Relaxed point defects in CoGe (C2/m)

Each is one defect in a periodic cell, named by the atoms that it adds and removes. Nearby atoms may have rearranged, and its site needn't be the most stable one. Unless it was free, the lattice is the bulk crystal's, which may come from another functional.

One interstitial C atom (CCo24Ge24), relaxed in r2SCAN with the lattice free:
49
Lattice="5.0314 5.5679 4.8459 -1.6405 0 9.7179 6.7817 0 29.1277" pbc="T T T"
Co 4.639 5.561 7.286
Co 2.208 1.856 8.124
Ge 3.624 3.715 8.316
Ge 1.943 1.915 10.519
Ge 4.78 3.713 11.073
Co 6.213 5.561 11.306
Co 3.834 1.877 12.129
Co 1.396 1.786 12.89
Ge 2.826 3.71 13.194
Ge 5.693 5.561 13.623
Co 3.365 1.889 14.57
Ge 1.103 1.864 15.497
Ge 3.95 3.715 15.927
Co 5.434 5.561 15.981
Co 3.006 1.852 17.009
C 6.226 5.561 17.606
Co 6.427 3.769 17.736
Ge 4.888 1.838 18.519
Ge 4.651 5.561 18.722
Co 2.569 1.863 19.414
Ge 6.134 3.691 20.343
Co 4.591 1.863 20.944
Co 5.599 3.699 22.688
Ge 7.03 5.561 22.897
Ge 4.076 1.865 23.368
Co 7.6 3.692 24.259
Ge 5.334 3.639 25.083
Ge 8.184 5.561 25.597
Co 3.775 1.863 25.846
Co 7.225 3.678 26.693
Ge 6.217 1.845 27.758
Ge 6.559 5.561 27.854
Ge 9.108 3.69 28.213
Co 6.756 3.666 29.134
Ge 10.284 5.561 30.008
Ge 7.341 1.84 30.491
Ge 7.364 5.561 30.522
Co 8.806 3.692 30.692
Co 6.397 3.703 31.573
Co 9.802 5.561 32.4
Ge 5.374 1.84 32.597
Ge 8.278 3.717 33.083
Co 11.782 5.561 33.971
Ge 9.513 5.561 34.863
Ge 6.531 1.842 35.355
Co 7.982 3.692 35.508
Co 8.951 5.561 37.237
Co 10.889 5.561 38.864
Co 10.564 5.561 41.271

One interstitial Be atom (BeCo32Ge32), relaxed in r2SCAN with the lattice free:
65
Lattice="0 14.8765 0 -11.6103 0 -0.0434 -12.3954 7.4382 4.7782" pbc="T T T"
Co -5.783 1.845 -0.007
Co -5.795 5.554 -0.014
Co -5.832 9.283 -0.008
Co -5.795 13.012 -0.014
Ge -2.27 3.739 0.832
Ge -2.264 7.437 0.841
Ge -2.264 11.129 0.841
Ge -2.27 14.827 0.832
Ge -8.076 1.845 0.858
Ge -8.048 5.514 0.88
Ge -8.066 9.283 0.888
Ge -8.048 13.052 0.88
Ge -11.018 1.845 1.081
Ge -11.07 5.574 1.233
Ge -11.07 12.992 1.233
Ge -5.208 3.698 1.347
Ge -5.23 7.422 1.329
Ge -5.23 11.144 1.329
Ge -5.208 14.869 1.347
Ge -10.957 9.283 1.381
Co -9.593 3.71 1.48
Co -15.395 5.574 1.491
Co -9.579 7.376 1.535
Co -15.401 9.283 1.487
Co -9.579 11.191 1.535
Co -15.395 12.993 1.491
Co -9.593 14.857 1.48
Co -15.359 16.721 1.558
Co -12.005 7.41 2.309
Co -12.005 11.157 2.309
Co -11.982 14.94 2.316
Co -11.982 18.502 2.316
Co -17.787 5.559 2.357
Co -17.784 9.283 2.365
Co -17.787 13.007 2.357
Co -6.216 16.721 2.395
Co -8.572 5.567 3.228
Co -14.394 7.409 3.176
Co -8.594 9.283 3.218
Co -14.394 11.157 3.176
Co -8.572 12.999 3.228
Co -14.434 14.771 3.18
Ge -13.279 16.721 3.242
Co -14.434 18.672 3.18
Co -8.677 16.721 3.266
Ge -12.909 5.527 3.394
Ge -18.747 7.429 3.417
Ge -12.979 9.283 3.36
Ge -18.747 11.137 3.417
Ge -12.909 13.039 3.394
Ge -18.764 14.866 3.426
Ge -18.764 18.576 3.426
Be -11.023 16.721 3.472
Ge -10.098 7.4 3.873
Ge -15.894 9.283 3.883
Ge -10.098 11.167 3.873
Ge -15.921 12.982 3.88
Ge -21.657 14.706 3.867
Ge -15.979 16.721 3.897
Ge -21.657 18.737 3.867
Ge -15.921 20.461 3.88
Co -12.382 7.388 4.716
Co -12.382 11.178 4.716
Co -12.327 14.997 4.706
Co -12.327 18.446 4.706

One interstitial B atom (BCo32Ge32), relaxed in r2SCAN with the lattice free:
65
Lattice="0 14.8155 0 -11.596 0 -0.0428 -12.3804 7.4077 4.8039" pbc="T T T"
Co -5.811 1.85 -0.001
Co -5.826 5.546 0.011
Co -11.612 7.348 0.014
Co -5.801 9.258 0.02
Co -11.612 11.168 0.014
Co -5.826 12.97 0.011
Ge -11.22 1.85 0.81
Ge -8.022 1.85 0.853
Ge -13.883 3.707 0.856
Ge -8.08 5.482 0.912
Ge -2.303 7.353 0.889
Ge -8.068 9.258 0.932
Ge -2.303 11.163 0.889
Ge -8.08 13.034 0.912
Ge -13.883 14.809 0.856
Ge -5.252 3.694 1.358
Ge -11 5.487 1.429
Ge -5.235 7.401 1.372
Ge -11.027 9.258 1.354
Ge -5.235 11.115 1.372
Ge -11 13.028 1.429
Ge -5.252 14.822 1.358
Co -9.608 3.53 1.52
Co -15.401 5.536 1.534
Co -15.401 12.98 1.534
Co -9.608 14.986 1.521
Co -15.404 16.666 1.519
Co -9.602 7.396 1.581
Co -15.373 9.258 1.555
Co -9.602 11.12 1.581
Co -17.806 5.543 2.39
Co -12.005 7.372 2.4
Co -17.775 9.258 2.401
Co -12.005 11.143 2.4
Co -17.806 12.973 2.39
Co -11.896 15.066 2.44
Co -17.818 16.666 2.394
Co -11.896 18.265 2.44
B -10.479 16.666 2.74
Co -14.42 7.355 3.217
Co -14.42 11.161 3.217
Co -14.392 14.838 3.232
Co -14.392 18.493 3.232
Co -8.634 5.514 3.26
Ge -13.087 9.258 3.261
Co -8.6 9.258 3.258
Co -8.634 13.001 3.26
Co -8.65 16.666 3.336
Ge -12.949 5.476 3.376
Ge -18.768 7.397 3.443
Ge -18.768 11.119 3.443
Ge -12.949 13.04 3.376
Ge -18.743 14.817 3.489
Ge -18.743 18.514 3.489
Ge -13.039 16.666 3.677
Ge -21.714 7.384 3.892
Ge -15.908 9.258 3.935
Ge -21.714 11.131 3.892
Ge -15.928 12.964 3.919
Ge -15.926 16.666 3.921
Ge -15.928 20.367 3.919
Ge -21.694 14.74 3.986
Ge -21.694 18.591 3.986
Co -12.437 11.245 4.793
Co -12.437 22.087 4.793

One interstitial Cl atom (ClCo32Ge32, net moment 4.9 μB), relaxed in r2SCAN with the lattice free:
65
Lattice="0 14.9012 0 -11.761 0 0.0056 -12.5767 7.4506 4.873" pbc="T T T"
Co -5.908 5.544 0.022
Co -0.131 7.447 0.02
Co -5.908 9.35 0.022
Co -11.772 14.898 0.025
Co -7.555 14.898 0.547
Ge -8.072 2.356 0.856
Ge -2.354 3.74 0.879
Ge -2.393 7.447 0.89
Ge -2.354 11.154 0.879
Ge -8.072 12.538 0.856
Ge -2.363 14.898 0.865
Ge -8.257 5.59 0.972
Ge -8.257 9.304 0.972
Ge -11.345 12.979 1.28
Ge -11.345 16.816 1.28
Ge -5.273 3.704 1.396
Ge -11.284 5.585 1.379
Ge -5.285 7.447 1.397
Ge -11.284 9.31 1.379
Ge -5.273 11.191 1.396
Ge -5.201 14.898 1.416
Co -9.805 3.707 1.577
Co -15.643 5.583 1.575
Co -15.643 9.311 1.575
Co -9.805 11.187 1.577
Co -15.596 13.024 1.622
Co -15.596 16.771 1.622
Co -9.842 7.447 1.661
Cl -9.161 14.898 2.006
Co -12.266 3.73 2.42
Co -6.308 5.574 2.413
Co -12.279 7.447 2.429
Co -6.308 9.32 2.413
Co -12.266 11.164 2.42
Co -6.343 13.053 2.403
Co -12.211 14.898 2.43
Co -6.343 16.743 2.403
Co -14.663 7.447 3.312
Co -14.67 11.15 3.294
Co -14.695 14.898 3.269
Co -14.67 18.646 3.294
Co -8.751 5.573 3.37
Ge -19.014 7.447 3.361
Co -8.751 9.321 3.37
Co -20.521 13.089 3.414
Co -20.521 16.707 3.414
Ge -13.211 5.585 3.515
Ge -13.211 9.309 3.515
Ge -18.989 11.165 3.528
Ge -13.254 13.049 3.46
Ge -13.254 16.747 3.46
Ge -18.989 18.631 3.528
Ge -18.769 14.898 3.686
Ge -10.389 7.447 3.902
Ge -10.377 11.24 3.913
Ge -10.377 18.555 3.913
Ge -16.161 9.303 3.976
Ge -16.177 12.994 3.995
Ge -16.177 16.802 3.995
Ge -16.161 20.492 3.976
Ge -22.236 14.898 4.242
Co -12.643 11.237 4.838
Co -12.643 18.558 4.838
Co -18.412 9.314 4.864
Co -18.412 20.482 4.864

One interstitial Ni atom (Co32Ge32Ni, net moment 2.4 μB), relaxed in r2SCAN with the lattice free:
65
Lattice="0.0021 14.9393 0 -11.6552 -0.0017 0.0329 -12.474 7.4678 4.8406" pbc="T T T"
Co -0.06 0.019 0.004
Ni -5.934 1.909 0.048
Co -11.669 3.77 0.041
Co -11.654 7.493 0.046
Co -0.015 11.228 0.006
Co -5.93 13.089 0.045
Co -5.85 5.631 0.052
Co -5.852 9.337 0.052
Ge -8.201 1.888 0.93
Ge -13.929 3.789 0.919
Ge -8.13 5.605 0.907
Ge -2.284 7.501 0.852
Ge -8.133 9.377 0.915
Ge -13.924 11.197 0.927
Ge -8.166 13.103 0.916
Ge -2.293 14.953 0.875
Ge -5.296 3.77 1.391
Ge -11.078 5.63 1.41
Ge -5.19 7.493 1.419
Ge -11.083 9.363 1.398
Ge -5.316 11.227 1.363
Ge -11.116 13.096 1.379
Ge -11.123 16.828 1.374
Co -15.502 13.095 1.527
Ge -5.304 14.956 1.536
Co -3.863 16.822 1.478
Co -9.668 3.74 1.598
Co -15.461 5.584 1.572
Co -9.629 7.502 1.633
Co -15.473 9.415 1.558
Co -9.655 11.244 1.602
Co -9.677 14.961 1.595
Co -12.065 3.758 2.448
Co -12.065 7.496 2.443
Co -12.082 14.964 2.438
Co -17.875 5.652 2.519
Co -17.871 9.331 2.532
Co -12.054 11.228 2.451
Co -17.915 13.084 2.493
Co -17.926 16.842 2.485
Co -8.725 5.583 3.243
Co -14.469 7.509 3.188
Co -8.708 9.397 3.272
Co -14.468 11.287 3.259
Co -8.683 13.106 3.289
Co -14.51 14.966 3.263
Co -8.678 16.827 3.296
Co -14.48 18.635 3.253
Ge -19.082 7.482 3.41
Ge -13.071 5.621 3.478
Ge -13.048 9.369 3.495
Ge -18.92 11.24 3.502
Ge -13.018 13.112 3.511
Ge -18.922 14.959 3.546
Ge -13.017 16.817 3.513
Ge -18.911 18.694 3.535
Ge -15.937 9.594 3.922
Ge -15.98 20.292 3.938
Ge -21.894 7.49 4.021
Ge -21.858 11.246 4.011
Ge -16.007 13.106 3.955
Ge -21.858 14.965 4.006
Ge -16.006 16.815 3.951
Ge -21.861 18.676 4.009
Co -16.8 7.478 4.247

One interstitial F atom (Co32FGe32, net moment 1.3 μB), relaxed in r2SCAN with the lattice free:
65
Lattice="0.0434 14.8913 -0.0022 -11.6582 -0.0342 -0.0471 -12.4233 7.4083 4.795" pbc="T T T"
Co -5.92 1.829 0.034
Co -5.798 5.591 0.04
Co -5.778 9.291 0.04
Co -5.806 13.027 0.026
Ge -8.067 9.282 0.805
Ge -2.279 3.684 0.879
Ge -8.061 5.557 0.915
Ge -2.286 7.427 0.858
Ge -2.254 11.165 0.878
Ge -8.047 13.001 0.936
Ge -2.272 14.878 0.887
Ge -8.056 1.858 1.072
Ge -11.115 5.52 1.252
Ge -11.069 9.253 1.283
Ge -11.109 12.981 1.312
Ge -11.042 16.685 1.254
Ge -5.243 3.701 1.369
Ge -5.197 7.43 1.417
Ge -5.197 11.165 1.373
Ge -5.208 14.884 1.361
Co -9.624 3.672 1.487
Co -15.436 5.513 1.546
Co -9.622 7.344 1.471
Co -15.411 9.266 1.547
Co -9.637 11.176 1.513
Co -15.421 12.987 1.526
Co -15.422 16.701 1.508
Co -9.622 14.821 1.559
Co -12.088 7.357 2.336
Co -17.843 5.534 2.412
Co -17.788 9.275 2.406
Co -12.037 11.106 2.37
Co -17.801 12.996 2.41
Co -12.036 14.854 2.37
Co -17.771 16.707 2.445
Co -11.996 18.552 2.362
Co -8.443 9.435 3.017
Co -14.49 7.398 3.197
Co -14.445 11.112 3.213
Co -14.434 14.858 3.222
Co -14.426 18.527 3.213
Co -8.618 5.546 3.275
Co -8.561 13.029 3.283
Co -20.22 16.703 3.278
Ge -13.094 5.509 3.385
Ge -18.885 7.4 3.432
Ge -13.006 9.235 3.43
Ge -13.024 12.982 3.414
Ge -12.963 16.707 3.44
Ge -18.73 11.154 3.503
Ge -18.769 14.845 3.484
Ge -18.767 18.565 3.489
Ge -10.353 6.983 3.909
F -10.058 8.912 3.872
Ge -15.964 9.256 3.937
Ge -10.184 11.403 3.899
Ge -15.933 12.983 3.93
Ge -10.126 14.857 3.897
Ge -15.91 16.702 3.943
Ge -10.114 18.57 3.893
Ge -15.935 20.421 3.929
Co -12.431 11.117 4.776
Co -12.407 14.845 4.778
Co -12.396 18.572 4.78
Co -12.457 22.221 4.788

One interstitial N atom (Co32Ge32N, net moment 2.5 μB), relaxed in r2SCAN with the lattice free:
65
Lattice="0.0179 14.9136 -0.0028 -11.636 -0.014 0.0094 -12.4358 7.4409 4.8479" pbc="T T T"
Co -0.025 3.75 0.001
Co -0.101 7.452 0.028
Co -0.006 11.201 0
Ge -8.066 1.92 0.802
Ge -8.055 13.034 0.812
Ge -2.289 3.748 0.878
Ge -8.091 5.528 0.923
Ge -2.327 7.464 0.884
Ge -8.104 9.33 0.905
Ge -2.284 11.189 0.871
Ge -2.263 14.922 0.875
Ge -5.225 3.737 1.349
Ge -11.095 9.313 1.35
Ge -5.218 14.93 1.321
Ge -11.112 5.588 1.394
Ge -5.26 7.466 1.351
Ge -5.221 11.199 1.353
Ge -11.075 13.048 1.358
Co -9.593 14.938 1.438
Ge -11.099 16.771 1.354
Co -9.637 3.735 1.548
Co -15.44 5.597 1.564
Co -9.642 7.465 1.585
Co -15.438 9.306 1.568
Co -9.621 11.171 1.554
Co -15.416 13.044 1.57
Co -15.406 16.777 1.561
Co -6.198 5.607 2.413
Co -12.058 7.461 2.447
Co -6.207 9.332 2.405
Co -12.04 11.175 2.426
Co -6.207 13.057 2.389
Co -6.192 16.797 2.391
Co -12.018 18.63 2.441
Co -11.995 14.891 2.456
N -8.825 14.993 3.117
Co -8.706 13.001 3.18
Co -14.468 14.919 3.238
Co -8.657 16.915 3.172
Co -8.615 5.583 3.263
Co -14.455 7.454 3.275
Co -8.615 9.339 3.258
Co -14.464 11.164 3.255
Co -14.439 18.635 3.255
Ge -13.024 5.584 3.492
Ge -18.824 7.453 3.476
Ge -13.016 9.323 3.501
Ge -18.8 11.184 3.463
Ge -13.061 13.036 3.46
Ge -13.004 16.766 3.487
Ge -18.742 18.648 3.496
Ge -18.578 14.909 3.554
Ge -10.147 7.467 3.918
Ge -10.182 11.154 3.947
Ge -15.961 9.311 3.951
Ge -15.965 13.023 3.953
Ge -15.949 16.792 3.954
Ge -10.153 18.709 3.961
Ge -15.935 20.508 3.951
Ge -21.984 14.647 4.146
Co -12.458 7.448 4.843
Co -18.235 9.323 4.825
Co -18.28 13.006 4.84
Co -18.265 16.798 4.844
Co -18.211 20.512 4.83

One interstitial He atom (Co32Ge32He, net moment 6.6 μB), relaxed in r2SCAN with the lattice free:
65
Lattice="0.0006 14.9866 0.0002 -11.6032 0 0.0945 -12.4447 7.4932 4.9223" pbc="T T T"
Co -11.499 0.016 0.1
Co -5.78 1.874 0.079
Co -5.778 9.397 0.079
Co -11.497 11.254 0.101
Co -5.679 13.128 0.084
Ge -2.232 11.219 0.847
Ge -7.985 13.127 0.834
Ge -2.233 15.038 0.848
Ge -2.307 3.773 0.901
Ge -2.307 7.497 0.901
Ge -8.04 1.883 0.99
Ge -8.078 5.635 1.003
Ge -8.039 9.387 0.989
Ge -5.251 3.771 1.393
Ge -11.105 5.635 1.417
Ge -5.251 7.5 1.394
Ge -11.06 9.369 1.435
Ge -11.061 16.888 1.434
Ge -5.198 11.246 1.461
Ge -11.069 13.128 1.466
Ge -5.198 15.012 1.46
Co -9.623 3.787 1.571
Co -9.623 7.483 1.571
Co -15.415 5.635 1.664
Co -15.357 9.341 1.715
Co -15.358 16.916 1.713
Co -9.496 11.273 1.805
Co -15.273 13.129 1.823
Co -9.497 14.985 1.803
Co -12.016 3.771 2.501
Co -12.016 7.499 2.501
Co -12.023 11.22 2.506
Co -12.022 15.036 2.506
Co -17.782 5.635 2.574
Co -17.779 9.358 2.588
Co -17.785 13.129 2.575
Co -17.778 16.899 2.588
Co -8.64 13.131 3.081
Co -8.615 9.298 3.342
Co -14.548 11.214 3.26
Co -14.547 15.044 3.261
Co -8.614 16.959 3.343
Co -8.585 5.635 3.353
Co -14.407 7.471 3.403
Co -14.406 18.785 3.404
Ge -13.012 9.356 3.549
Ge -13.07 13.128 3.492
Ge -12.934 5.635 3.594
Ge -18.785 11.221 3.614
Ge -18.782 15.036 3.616
Ge -13.01 16.9 3.55
Ge -18.724 7.486 3.653
Ge -18.723 18.77 3.653
Ge -10.117 7.488 3.997
Ge -10.117 18.768 3.996
Ge -15.941 9.326 4.111
Ge -16.003 13.128 4.147
He -10.774 13.128 4.071
Ge -15.94 16.932 4.111
Ge -15.897 20.621 4.084
Ge -21.821 10.912 4.174
Ge -21.819 15.342 4.174
Co -12.544 11.238 4.897
Co -12.542 15.018 4.897
Co -18.352 13.128 4.965
